Relaxed structures from a DFT study of self-trapped holes (a peroxide at charge +2) in amorphous In-Ga-Zn oxide (In:Ga:Zn = 2:3:1)

They can include metastable forms and reference structures, such as a clean host or a free molecule. Learned potentials proposed many of the starting structures, and made any amorphous part.

A periodic cell (Ga36In24O102Zn12, charge +2), relaxed in r2SCAN:
174
Lattice="12.9229 0 0 0 12.9229 0 0 0 12.9229" pbc="T T T"
O 7.501 8.48 0.065
Ga 2.86 4.126 0.215
O 3.56 2.396 0.268
Zn 6.167 4.531 0.455
O 1.162 4.689 0.488
O 1.806 7.765 0.563
Zn 1.134 11.274 0.619
O 8.591 2.701 0.732
Ga 9.474 4.298 0.771
O 8.066 5.552 0.818
Ga 12.142 8.729 1.03
O 6.288 1.2 1.059
O 11.615 1.731 1.079
Ga 2.932 9.104 1.149
O 5.715 10.987 1.073
O 4.588 8.442 1.201
Ga 6.969 12.37 1.249
O 3.832 12.714 1.158
O 10.403 9.327 1.342
O 1.172 0.107 1.445
Ga 2.689 1.162 1.478
Zn 4.751 6.63 1.522
Zn 9.843 11.136 1.465
O 3.619 5.116 1.62
O 8.824 12.787 1.574
In 6.477 9.164 1.806
In 1.138 6.217 1.875
O 12.153 7.119 1.903
O 0.116 10.121 1.892
Ga 7.264 2.47 1.951
Ga 12.517 0.463 2.187
O 6.1 3.861 2.207
O 9.903 4.331 2.604
O 2.887 10.282 2.575
O 11.204 12.152 2.63
O 2.499 2.507 2.733
O 6.357 7.226 2.725
O 8.284 10.058 2.675
Zn 11.361 3 2.77
O 12.736 4.498 2.832
Zn 7.799 5.961 2.752
In 4.489 11.578 2.906
Ga 9.663 8.895 3.054
In 4.122 3.778 3.214
O 6.548 12.394 3.17
In 11.171 5.964 3.337
O 12.904 1.815 3.407
In 9.494 0.321 3.537
O 9.352 7.117 3.452
O 2.006 7.205 3.516
O 7.905 1.94 3.611
Ga 12.372 10.602 3.604
Ga 1.05 3.417 3.704
O 5.754 9.877 3.861
Zn 2.38 9.21 4.024
O 4.187 0.345 4.195
O 10.892 9.646 4.235
Zn 7.393 10.875 4.269
O 10.504 1.939 4.407
O 4.728 5.827 4.432
In 6.149 1.048 4.495
O 2.431 4.433 4.453
O 7.541 5.132 4.592
In 5.524 7.918 4.569
O 12.797 12.116 4.648
O 5.364 3.009 4.745
In 8.973 3.421 4.724
Ga 2.945 6.251 4.779
O 0.655 9.637 4.825
O 12.306 6.309 5.017
O 8.667 12.146 5.07
O 10.118 5.069 5.312
O 3.624 8.32 5.316
In 12.443 1.226 5.407
Ga 5.908 4.652 5.365
O 0.081 3.417 5.546
In 8.643 6.678 5.638
O 8.663 8.787 5.643
In 0.52 7.757 5.848
O 2.855 11.024 5.791
Ga 1.083 11.454 5.91
In 3.378 0.791 5.991
Ga 11.801 4.887 6.179
O 1.354 0.494 6.382
O 2.095 6.246 6.417
O 6.552 7.535 6.367
In 10.524 9.477 6.369
O 6.291 0.545 6.517
O 8.049 3.129 6.647
O 3.252 2.745 6.797
In 1.663 4.133 6.83
Ga 3.346 9.515 6.765
Ga 8.607 12.103 6.909
O 7.128 10.898 7.021
O 5.529 4.994 7.095
O 12.04 8.408 7.236
O 11.63 0.929 7.326
Ga 7.485 9.044 7.27
O 10.867 3.717 7.445
O 1.791 8.671 7.436
O 0.094 11.027 7.446
O 10.195 11.276 7.439
Ga 7.148 1.762 7.644
O 12.839 5.516 7.582
Ga 5.527 11.868 7.648
O 8.699 5.987 7.667
Ga 9.113 4.19 7.775
O 4.679 10.178 7.871
O 3.87 12.902 7.859
O 8.645 0.696 8.024
Ga 5.729 6.622 7.977
Ga 2.392 6.843 8.25
O 4.111 7.534 8.168
O 9.16 8.989 8.181
Zn 1.87 1.101 8.312
Ga 11.913 2.495 8.313
Ga 11.993 12.298 8.297
O 0.784 2.775 8.386
In 4.395 3.631 8.366
Ga 0.258 9.405 8.449
O 2.644 4.908 8.666
O 6.231 2.727 8.879
O 6.72 8.053 8.882
O 6.047 12.796 9.171
Ga 12.498 6.051 9.299
Ga 9.838 10.493 9.303
O 0.598 0 9.396
In 8.889 7.263 9.406
Ga 9.658 0.847 9.603
O 3.313 2.105 9.591
O 8.974 3.753 9.555
O 5.432 5.426 9.636
O 1.045 7.176 9.588
In 4.827 9.004 9.635
O 11.615 9.78 9.554
Ga 4.292 0.488 9.738
O 10.787 12.307 9.755
O 11.109 2.035 9.943
O 10.966 6.886 9.916
O 1.452 9.845 9.884
O 8.204 11.194 9.889
In 1.699 3.614 10.194
In 7.057 4.133 10.275
O 12.57 4.55 10.363
Ga 1.482 11.577 10.459
Zn 10.604 3.979 10.593
O 3.216 12.145 10.61
Ga 7.137 12.641 10.687
Ga 11.224 8.504 10.835
O 8.413 1.096 10.91
O 8.017 6.035 10.882
O 3.656 7.72 10.881
O 9.416 8.934 10.864
Ga 4.388 6.046 11.066
O 5.607 10.245 11.071
In 12.532 0.822 11.255
O 3.176 4.709 11.427
In 1.661 8.352 11.406
O 5.354 0.411 11.463
In 7.668 9.96 11.546
O 0.792 2.453 11.702
O 6.092 3.326 11.924
O 0.362 11.92 11.877
O 12.482 8.536 12.135
In 4.339 11.472 12.328
Ga 7.439 6.775 12.429
O 7.648 11.909 12.406
Zn 12.639 3.931 12.466
O 10.769 4.341 12.47
O 5.611 6.187 12.536
Ga 5.227 1.835 12.577
O 2.581 10.219 12.611
Zn 9.061 1.013 12.765
O 11.038 1.024 12.832

A periodic cell (Ga36In24O102Zn12, charge +2), relaxed in HSE06:
174
Lattice="12.9229 0 0 0 12.9229 0 0 0 12.9229" pbc="T T T"
O 7.425 8.45 0.092
Ga 2.852 4.13 0.219
O 3.562 2.404 0.265
Zn 6.207 4.51 0.426
O 1.167 4.738 0.48
O 1.76 7.819 0.549
Zn 1.149 11.297 0.624
O 8.599 2.727 0.769
Ga 9.479 4.322 0.789
O 8.064 5.559 0.825
O 6.311 1.194 1.027
Ga 12.144 8.732 1.008
O 11.65 1.731 1.111
Ga 2.928 9.125 1.124
O 5.691 10.987 1.08
O 3.83 12.724 1.14
O 4.556 8.424 1.219
Ga 6.967 12.363 1.234
O 10.411 9.336 1.329
O 1.178 0.118 1.476
Ga 2.694 1.17 1.466
Zn 4.762 6.614 1.52
Zn 9.836 11.142 1.454
O 3.606 5.109 1.633
O 8.825 12.8 1.559
In 6.436 9.156 1.805
In 1.137 6.249 1.855
O 12.158 7.133 1.905
O 0.101 10.133 1.882
Ga 7.252 2.453 1.959
Ga 12.53 0.466 2.229
O 6.067 3.826 2.174
O 9.942 4.357 2.607
O 8.272 10.037 2.638
O 2.884 10.283 2.572
O 11.196 12.166 2.624
O 2.508 2.512 2.727
Zn 11.394 3.023 2.759
Zn 7.805 6.02 2.75
O 6.333 7.24 2.757
O 12.769 4.518 2.852
In 4.486 11.587 2.872
Ga 9.661 8.893 3.021
O 6.534 12.426 3.148
In 4.126 3.765 3.203
In 11.191 5.983 3.341
O 0 1.821 3.442
O 9.37 7.122 3.442
In 9.485 0.333 3.522
O 2.026 7.188 3.494
O 7.896 1.95 3.62
Ga 12.343 10.608 3.587
Ga 1.067 3.42 3.709
O 5.738 9.886 3.842
Zn 2.346 9.173 3.986
O 4.211 0.302 4.227
O 10.875 9.644 4.216
Zn 7.379 10.89 4.199
O 10.502 1.942 4.381
O 4.714 5.85 4.442
In 6.145 1.05 4.525
O 2.452 4.401 4.492
O 7.546 5.13 4.581
In 5.494 7.949 4.589
O 12.761 12.119 4.643
O 5.365 3.017 4.738
In 8.989 3.432 4.704
Ga 2.928 6.231 4.767
O 0.646 9.647 4.836
O 12.296 6.348 5.024
O 8.686 12.105 5.006
Ga 5.903 4.671 5.341
O 10.126 5.07 5.32
O 3.6 8.387 5.324
In 12.429 1.248 5.418
O 0.076 3.442 5.56
In 8.638 6.649 5.645
O 8.655 8.727 5.67
In 0.497 7.771 5.901
O 2.797 11.101 5.889
Ga 0.996 11.412 5.913
In 3.295 0.578 5.986
Ga 11.816 4.916 6.183
In 10.473 9.502 6.334
O 1.287 0.469 6.421
O 2.093 6.261 6.402
O 6.523 7.516 6.361
O 6.557 0.489 6.487
O 8.112 3.147 6.635
O 3.166 2.602 6.834
In 1.682 4.126 6.806
Ga 3.3 9.54 6.788
Ga 8.491 12.163 6.838
O 7.097 10.847 7.026
O 5.509 4.963 7.077
O 11.998 8.472 7.223
O 11.644 1.009 7.341
Ga 7.487 9 7.285
O 10.068 11.278 7.349
O 10.896 3.798 7.501
O 1.747 8.69 7.463
O 0.03 11.053 7.477
Ga 7.232 1.791 7.63
O 12.862 5.578 7.566
O 8.676 5.987 7.67
Ga 5.57 11.782 7.716
Ga 9.129 4.21 7.782
O 4.044 12.915 7.819
O 4.627 10.149 7.923
O 8.686 0.705 8.049
Ga 5.695 6.594 7.968
Ga 2.379 6.828 8.245
O 4.088 7.508 8.179
O 9.133 8.976 8.224
Zn 1.926 1.237 8.287
In 4.391 3.565 8.303
Ga 12.122 12.436 8.325
Ga 11.921 2.561 8.35
O 0.783 2.845 8.407
Ga 0.175 9.436 8.477
O 2.668 4.88 8.625
O 6.234 2.707 8.832
O 6.692 8.012 8.872
Ga 9.866 10.582 9.154
O 6.107 12.717 9.221
Ga 12.495 6.053 9.29
O 0.681 0.078 9.412
In 8.86 7.231 9.419
O 8.951 3.722 9.545
Ga 9.7 0.847 9.605
O 3.359 2.083 9.591
O 5.413 5.406 9.624
O 1.067 7.138 9.607
In 4.833 8.961 9.65
O 11.508 9.742 9.589
Ga 4.352 0.466 9.732
O 10.839 12.317 9.666
O 10.953 6.851 9.884
O 1.354 9.867 9.912
O 11.14 2.041 9.972
O 8.303 11.141 9.963
In 1.73 3.658 10.186
In 7.025 4.115 10.247
O 12.562 4.554 10.35
Ga 1.515 11.603 10.463
Zn 10.564 3.999 10.604
O 3.266 12.101 10.562
Ga 7.203 12.588 10.722
O 8.484 1.028 10.947
O 7.978 5.97 10.877
O 3.64 7.712 10.891
Ga 11.123 8.454 10.857
O 9.301 8.627 11.034
Ga 4.392 6.041 11.063
O 5.635 10.194 11.07
In 12.607 0.901 11.292
O 3.171 4.715 11.431
In 1.627 8.347 11.388
O 5.363 0.398 11.468
In 7.694 9.89 11.552
O 0.844 2.527 11.708
O 6.106 3.297 11.905
O 0.412 11.998 11.875
O 12.437 8.514 12.112
In 4.373 11.457 12.302
Zn 12.651 4.032 12.413
Ga 7.449 6.767 12.411
O 7.633 11.827 12.424
O 10.758 4.357 12.475
O 5.609 6.167 12.535
Ga 5.224 1.825 12.571
O 2.593 10.25 12.6
Zn 9.114 1.062 12.797
O 11.097 1.11 12.853

A periodic cell (Ga36In24O102Zn12, charge +1, net moment 1 μB), relaxed in r2SCAN:
174
Lattice="12.9229 0 0 0 12.9229 0 0 0 12.9229" pbc="T T T"
Zn 12.561 3.477 0.037
O 7.442 8.419 0.112
O 3.584 2.363 0.209
Ga 2.852 4.084 0.231
Zn 6.182 4.51 0.458
O 1.13 4.613 0.475
O 1.76 7.772 0.54
O 8.632 2.685 0.704
Zn 1.213 11.323 0.669
Ga 9.487 4.298 0.788
O 8.062 5.537 0.813
O 6.337 1.136 1.048
Ga 12.157 8.809 1.001
Zn 10.363 11.548 1.03
Ga 2.905 9.091 1.145
O 5.724 10.979 1.085
O 11.686 2.027 1.178
O 4.551 8.415 1.157
O 10.462 9.603 1.206
O 3.823 12.679 1.165
Ga 7.059 12.296 1.299
O 1.18 0.209 1.377
Ga 2.742 1.174 1.454
Zn 4.734 6.611 1.506
O 3.633 5.084 1.602
O 8.866 12.796 1.619
In 1.085 6.203 1.814
In 6.412 9.125 1.812
Ga 7.308 2.411 1.933
O 12.126 7.183 1.856
O 0.153 10.166 1.909
Ga 12.57 0.703 2.14
O 6.1 3.774 2.178
O 9.873 4.383 2.631
O 8.143 10.012 2.638
O 2.876 10.257 2.59
O 11.351 12.306 2.613
O 2.532 2.56 2.658
Zn 7.838 6.071 2.725
O 6.289 7.199 2.746
Zn 11.354 3.029 2.846
O 12.73 4.504 2.832
Ga 9.656 9.057 2.841
In 4.498 11.559 2.904
In 4.16 3.78 3.217
O 6.543 12.389 3.193
In 11.137 6.047 3.298
O 9.37 7.255 3.338
O 2.08 7.17 3.399
In 9.548 0.298 3.544
O 0.132 1.786 3.579
O 7.939 1.944 3.615
Ga 12.357 10.702 3.593
Ga 1.069 3.426 3.702
O 5.682 9.882 3.893
Zn 2.276 9.147 3.991
O 10.838 9.746 4.114
O 4.202 0.332 4.209
Zn 7.381 10.836 4.242
O 10.527 1.977 4.413
In 6.165 1.06 4.502
O 2.453 4.404 4.471
O 4.708 5.826 4.453
O 7.549 5.189 4.572
In 5.467 7.928 4.592
In 8.981 3.481 4.685
O 5.404 3.025 4.757
Ga 2.912 6.254 4.755
O 12.641 12.107 4.821
O 12.38 6.335 4.899
O 0.607 9.646 4.855
O 8.735 12.044 5.015
O 10.136 5.154 5.276
O 3.546 8.333 5.326
Ga 5.928 4.682 5.366
In 12.422 1.289 5.524
O 0.093 3.497 5.571
In 8.643 6.723 5.628
O 8.613 8.807 5.662
O 2.789 11.058 5.906
In 3.314 0.642 5.987
In 0.427 7.731 5.979
Ga 0.996 11.412 5.963
Ga 11.833 4.949 6.124
In 10.45 9.647 6.224
O 2.125 6.219 6.415
O 6.514 7.53 6.374
O 1.318 0.471 6.474
O 6.629 0.514 6.465
O 8.112 3.219 6.634
O 3.275 2.643 6.802
In 1.751 4.098 6.773
Ga 3.266 9.485 6.804
Ga 8.438 12.218 6.833
O 7.06 10.862 7.016
O 5.526 4.965 7.102
O 11.909 8.574 7.198
Ga 7.474 9.024 7.295
O 10.926 3.83 7.443
O 10.039 11.345 7.366
O 11.673 1.139 7.471
O 12.786 5.828 7.454
O 1.697 8.646 7.493
O 0.031 11.094 7.536
Ga 7.249 1.844 7.612
O 8.696 6.029 7.658
Ga 5.526 11.739 7.73
Ga 9.176 4.256 7.784
O 4.039 12.905 7.812
O 4.598 10.11 7.939
O 8.693 0.753 8.041
Ga 5.69 6.596 7.978
O 4.07 7.499 8.188
O 9.112 9.009 8.235
Zn 1.919 1.17 8.346
Ga 2.362 6.792 8.274
Ga 12.116 12.505 8.344
O 0.866 2.819 8.363
In 4.393 3.581 8.374
Ga 11.967 2.773 8.543
Ga 0.124 9.469 8.484
O 2.638 4.869 8.659
O 6.242 2.685 8.86
O 6.683 8 8.895
Ga 9.856 10.603 9.145
Ga 12.432 6.064 9.221
O 6.096 12.684 9.212
In 8.855 7.255 9.421
O 0.69 0.042 9.465
O 9.002 3.744 9.545
Ga 9.686 0.894 9.605
O 3.349 2.05 9.609
O 5.4 5.366 9.638
O 11.495 9.763 9.618
Ga 4.361 0.452 9.743
O 1.05 7.042 9.662
In 4.831 8.948 9.689
O 10.83 12.343 9.694
O 12.396 4.37 9.942
O 10.946 6.855 9.933
O 1.371 9.822 9.891
O 8.297 11.146 9.974
O 11.104 2.038 10.071
In 1.635 3.635 10.232
In 7.063 4.085 10.264
Ga 1.544 11.553 10.473
O 3.299 12.046 10.551
Zn 10.572 4.031 10.703
Ga 7.196 12.59 10.714
O 8.402 1.097 10.896
O 7.994 5.954 10.872
O 3.634 7.68 10.904
Ga 11.121 8.469 10.885
Ga 4.371 6.001 11.07
O 9.303 8.619 11.066
O 5.67 10.184 11.099
In 12.469 0.72 11.31
O 3.126 4.688 11.435
In 1.617 8.316 11.388
O 5.379 0.374 11.472
In 7.74 9.911 11.618
O 0.696 2.416 11.678
O 6.113 3.296 11.924
O 0.442 11.875 11.896
O 12.455 8.543 12.115
In 4.395 11.43 12.329
Ga 7.444 6.748 12.4
O 7.694 11.874 12.437
O 10.845 4.378 12.546
O 5.602 6.148 12.525
Ga 5.277 1.798 12.585
O 2.607 10.222 12.612
O 10.864 0.147 12.657
Zn 9.096 0.995 12.747

A periodic cell (Ga36In24O102Zn12, charge +1, net moment 1 μB), relaxed in HSE06:
174
Lattice="12.9229 0 0 0 12.9229 0 0 0 12.9229" pbc="T T T"
Zn 12.566 3.49 0.065
O 7.411 8.419 0.106
O 3.591 2.365 0.203
Ga 2.852 4.083 0.23
Zn 6.213 4.497 0.435
O 1.142 4.629 0.491
O 1.747 7.795 0.53
O 8.634 2.705 0.724
Zn 1.214 11.343 0.676
Ga 9.493 4.314 0.797
O 8.066 5.549 0.81
O 6.36 1.146 1.025
Ga 12.16 8.809 1.002
Ga 2.908 9.102 1.133
O 5.717 10.98 1.088
Zn 10.334 11.526 1.081
O 11.698 2.029 1.175
O 4.543 8.414 1.161
O 10.462 9.588 1.215
O 3.832 12.684 1.173
Ga 7.046 12.303 1.292
O 1.188 0.223 1.396
Ga 2.752 1.178 1.452
Zn 4.744 6.611 1.499
O 3.65 5.076 1.591
O 8.864 12.8 1.621
In 1.086 6.22 1.806
In 6.398 9.125 1.807
Ga 7.306 2.415 1.942
O 12.136 7.186 1.86
O 0.138 10.178 1.907
Ga 12.577 0.731 2.15
O 6.092 3.767 2.157
O 2.55 2.567 2.649
O 9.89 4.407 2.631
O 8.136 9.989 2.628
O 2.882 10.245 2.596
O 11.35 12.334 2.612
Zn 7.846 6.099 2.728
Zn 11.366 3.043 2.828
O 12.751 4.518 2.845
O 6.285 7.212 2.757
Ga 9.653 9.047 2.842
In 4.494 11.557 2.897
In 4.165 3.788 3.202
O 6.531 12.411 3.177
In 11.152 6.053 3.3
O 9.39 7.253 3.336
O 2.094 7.153 3.386
In 9.548 0.316 3.546
O 0.161 1.79 3.601
O 7.94 1.957 3.62
Ga 12.355 10.706 3.593
Ga 1.083 3.431 3.694
O 5.673 9.884 3.881
Zn 2.263 9.126 3.988
O 10.826 9.767 4.105
O 4.221 0.295 4.244
Zn 7.371 10.857 4.2
O 10.534 1.983 4.397
In 6.16 1.071 4.502
O 2.472 4.387 4.479
O 4.7 5.84 4.459
O 7.556 5.193 4.578
In 5.454 7.941 4.593
O 5.41 3.039 4.73
In 8.999 3.488 4.684
Ga 2.9 6.25 4.761
O 12.647 12.106 4.818
O 12.377 6.351 4.898
O 0.599 9.64 4.857
O 8.735 12.04 4.991
O 10.145 5.155 5.282
O 3.535 8.326 5.337
Ga 5.923 4.694 5.351
In 12.442 1.29 5.52
O 0.109 3.513 5.59
In 8.65 6.701 5.646
O 8.622 8.766 5.684
O 2.766 11.04 5.949
In 3.312 0.563 6.003
In 0.383 7.733 6.013
Ga 0.976 11.39 5.966
Ga 11.851 4.964 6.127
In 10.42 9.677 6.193
O 6.717 0.552 6.429
O 2.096 6.191 6.413
O 6.493 7.534 6.367
O 1.322 0.463 6.48
O 8.16 3.238 6.632
In 1.798 4.055 6.744
O 3.289 2.589 6.811
Ga 3.235 9.455 6.825
Ga 8.388 12.238 6.807
O 7.024 10.849 7.015
O 5.521 4.956 7.091
O 11.876 8.64 7.18
Ga 7.462 9.007 7.292
O 9.968 11.331 7.344
O 11.696 1.153 7.457
O 10.948 3.853 7.453
O 12.728 5.92 7.454
O 1.661 8.629 7.509
O 0.023 11.114 7.548
Ga 7.297 1.87 7.596
O 8.706 6.035 7.667
Ga 9.201 4.272 7.792
Ga 5.507 11.659 7.796
O 4.086 12.874 7.806
Ga 5.662 6.588 7.962
O 4.552 10.066 7.985
O 8.704 0.754 8.051
O 4.039 7.47 8.196
Zn 1.938 1.196 8.342
Ga 2.339 6.759 8.266
O 9.067 9.005 8.265
O 0.874 2.833 8.365
In 4.407 3.555 8.364
Ga 12.148 12.54 8.354
Ga 11.979 2.781 8.535
Ga 0.084 9.493 8.49
O 2.645 4.839 8.635
O 6.267 2.697 8.832
O 6.651 7.977 8.885
Ga 9.84 10.608 9.118
Ga 12.414 6.079 9.229
O 6.1 12.648 9.233
In 8.845 7.256 9.429
O 0.714 0.055 9.471
O 9.004 3.759 9.549
Ga 9.701 0.881 9.603
O 3.381 2.033 9.597
O 5.386 5.346 9.633
O 11.458 9.754 9.622
Ga 4.373 0.436 9.745
O 1.063 6.997 9.685
In 4.828 8.904 9.71
O 10.84 12.337 9.661
O 12.395 4.378 9.923
O 10.933 6.862 9.947
O 1.326 9.82 9.912
O 8.315 11.143 10.004
O 11.127 2.025 10.06
In 1.627 3.67 10.216
In 7.06 4.094 10.244
Ga 1.553 11.548 10.485
O 3.307 12.034 10.548
Zn 10.582 4.028 10.704
Ga 7.214 12.581 10.722
O 8.43 1.073 10.905
O 7.967 5.962 10.86
O 3.625 7.663 10.915
Ga 11.092 8.473 10.9
Ga 4.368 5.984 11.068
O 9.277 8.592 11.093
O 5.661 10.159 11.099
In 12.525 0.761 11.296
O 3.113 4.682 11.431
In 1.6 8.296 11.379
O 5.378 0.369 11.475
In 7.726 9.903 11.617
O 0.708 2.458 11.666
O 6.133 3.284 11.902
O 0.461 11.921 11.896
O 12.438 8.544 12.114
In 4.404 11.428 12.325
Ga 7.439 6.752 12.396
O 7.682 11.856 12.444
O 10.84 4.379 12.547
O 5.601 6.135 12.518
O 10.856 0.119 12.606
Ga 5.282 1.801 12.574
O 2.614 10.247 12.619
Zn 9.074 1.016 12.768
